Relaxed surfaces of PtPd2Zn3 (Cmmm)

Miller indices refer to the conventional cell with roughly a = 4.1 Å, b = 12.2 Å, c = 3.4 Å. A slab's termination, or an adsorbate's site, needn't be the most stable one. Unless it was free, the lattice is the bulk crystal's, which may come from another functional.

A (131) slab with C added as an adsorbate (1 C, 8 Pd, 4 Pt and 12 Zn atoms), relaxed in RPBE with the first 12 atoms held:
25
Lattice="5.4045 0 0 0.648 7.3841 0 0 0 21.0087" pbc="T T F"
Zn 4.089 0.867 5.777
Zn 2.517 3.393 5.807
Zn 0.925 5.819 5.79
Pd 1.382 0.896 6.019
Pd 5.194 3.339 6.021
Pt 3.625 5.823 6.036
Pd 3.156 2.026 8.085
Pt 1.556 4.489 8.112
Pd 5.392 6.962 8.108
Zn 0.439 2.026 8.19
Zn 4.248 4.484 8.2
Zn 2.667 6.939 8.197
Zn 3.597 0.597 10.314
Zn 2.027 3.056 10.298
Zn 5.858 5.498 10.302
Pt 4.708 2.999 10.442
Pd 3.157 5.518 10.414
Pd 0.873 0.591 10.456
Pd 1.05 4.17 12.475
Pt 2.575 1.659 12.613
Pd 4.822 6.572 12.603
Zn 3.71 4.129 12.68
Zn 2.088 6.543 12.689
Zn 5.447 1.815 12.931
C 3.848 0.782 13.704

A (131) slab with C added as an adsorbate (1 C, 8 Pd, 4 Pt and 12 Zn atoms), relaxed in RPBE with the first 12 atoms held:
25
Lattice="5.4045 0 0 0.648 7.3841 0 0 0 21.0087" pbc="T T F"
Zn 4.089 0.867 5.777
Zn 2.517 3.393 5.807
Zn 0.925 5.819 5.79
Pd 1.382 0.896 6.019
Pd 5.194 3.339 6.021
Pt 3.625 5.823 6.036
Pd 3.156 2.026 8.085
Pt 1.556 4.489 8.112
Pd 5.392 6.962 8.108
Zn 0.439 2.026 8.19
Zn 4.248 4.484 8.2
Zn 2.667 6.939 8.197
Zn 3.696 0.583 10.309
Zn 2.019 3.092 10.27
Pd 0.992 0.595 10.407
Pt 4.694 3.052 10.397
Pd 3.165 5.54 10.442
Zn 5.881 5.541 10.351
Pt 2.788 1.764 12.524
Pd 1.08 4.14 12.481
Zn 5.5 1.719 12.622
Zn 3.793 4.191 12.712
Pd 4.824 6.668 12.653
Zn 1.904 6.329 13.388
C 2.746 0.254 13.646

A (131) slab with C added as an adsorbate (1 C, 8 Pd, 4 Pt and 12 Zn atoms), relaxed in RPBE with the first 12 atoms held:
25
Lattice="5.4045 0 0 0.648 7.3841 0 0 0 21.0087" pbc="T T F"
Zn 4.089 0.867 5.777
Zn 2.517 3.393 5.807
Zn 0.925 5.819 5.79
Pd 1.382 0.896 6.019
Pd 5.194 3.339 6.021
Pt 3.625 5.823 6.036
Pd 3.156 2.026 8.085
Pt 1.556 4.489 8.112
Pd 5.392 6.962 8.108
Zn 0.439 2.026 8.19
Zn 4.248 4.484 8.2
Zn 2.667 6.939 8.197
Zn 3.713 0.653 10.3
Zn 2.118 3.1 10.273
Zn 0.539 5.579 10.311
Pd 1.006 0.65 10.439
Pt 4.808 3.089 10.419
Pd 3.219 5.577 10.424
Pd 1.239 4.272 12.444
Pt 2.959 1.916 12.516
Pd 5.043 6.725 12.465
Zn 3.961 4.332 12.7
Zn 5.462 1.875 12.875
Zn 2.335 6.552 12.909
C 1.724 1.047 13.627

A (131) slab (8 Pd, 4 Pt and 12 Zn atoms), relaxed in RPBE with the first 12 atoms held:
24
Lattice="5.4045 0 0 0.648 7.3841 0 0 0 21.0087" pbc="T T F"
Zn 4.089 0.867 5.777
Zn 2.517 3.393 5.807
Zn 0.925 5.819 5.79
Pd 1.382 0.896 6.019
Pd 5.194 3.339 6.021
Pt 3.625 5.823 6.036
Pd 3.156 2.026 8.085
Pt 1.556 4.489 8.112
Pd 5.392 6.962 8.108
Zn 0.439 2.026 8.19
Zn 4.248 4.484 8.2
Zn 2.667 6.939 8.197
Zn 3.647 0.611 10.313
Zn 2.054 3.068 10.308
Zn 5.863 5.521 10.32
Pd 0.919 0.587 10.408
Pt 4.745 3.06 10.404
Pd 3.149 5.528 10.429
Pt 2.686 1.728 12.47
Pd 1.115 4.213 12.492
Pd 4.92 6.655 12.497
Zn 5.389 1.735 12.718
Zn 3.791 4.162 12.708
Zn 2.214 6.681 12.749

A (131) slab with CH3 added as an adsorbate (1 C, 3 H, 8 Pd, 4 Pt and 12 Zn atoms), relaxed in RPBE with the first 12 atoms held:
28
Lattice="5.4045 0 0 0.648 7.3841 0 0 0 21.0087" pbc="T T F"
Zn 4.089 0.867 5.777
Zn 2.517 3.393 5.807
Zn 0.925 5.819 5.79
Pd 1.382 0.896 6.019
Pd 5.194 3.339 6.021
Pt 3.625 5.823 6.036
Pd 3.156 2.026 8.085
Pt 1.556 4.489 8.112
Pd 5.392 6.962 8.108
Zn 0.439 2.026 8.19
Zn 4.248 4.484 8.2
Zn 2.667 6.939 8.197
Zn 2.09 3.044 10.343
Zn 5.877 5.547 10.311
Pd 0.958 0.617 10.403
Zn 3.642 0.647 10.354
Pt 4.767 3.071 10.385
Pd 3.156 5.531 10.412
Pd 1.103 4.211 12.476
Pd 4.918 6.647 12.488
Zn 5.367 1.724 12.637
Zn 3.79 4.176 12.643
Pt 2.649 1.714 12.73
Zn 2.199 6.657 12.692
C 2.799 1.824 14.857
H 3.717 2.329 15.189
H 1.935 2.378 15.244
H 2.794 0.803 15.259

A (131) slab with CH3 added as an adsorbate (1 C, 3 H, 8 Pd, 4 Pt and 12 Zn atoms), relaxed in RPBE with the first 12 atoms held:
28
Lattice="5.4045 0 0 0.648 7.3841 0 0 0 21.0087" pbc="T T F"
Zn 4.089 0.867 5.777
Zn 2.517 3.393 5.807
Zn 0.925 5.819 5.79
Pd 1.382 0.896 6.019
Pd 5.194 3.339 6.021
Pt 3.625 5.823 6.036
Pd 3.156 2.026 8.085
Pt 1.556 4.489 8.112
Pd 5.392 6.962 8.108
Zn 0.439 2.026 8.19
Zn 4.248 4.484 8.2
Zn 2.667 6.939 8.197
Zn 3.642 0.628 10.31
Zn 2.053 3.089 10.338
Zn 0.484 5.507 10.348
Pd 0.908 0.585 10.397
Pt 4.777 3.081 10.394
Pd 3.163 5.529 10.406
Pt 2.663 1.714 12.472
Pd 4.892 6.65 12.485
Zn 3.756 4.142 12.64
Zn 5.356 1.72 12.689
Pd 1.058 4.212 12.719
Zn 2.196 6.679 12.677
C 1.248 4.491 14.849
H 2.16 5.017 15.156
H 5.775 5.041 15.207
H 1.259 3.472 15.253
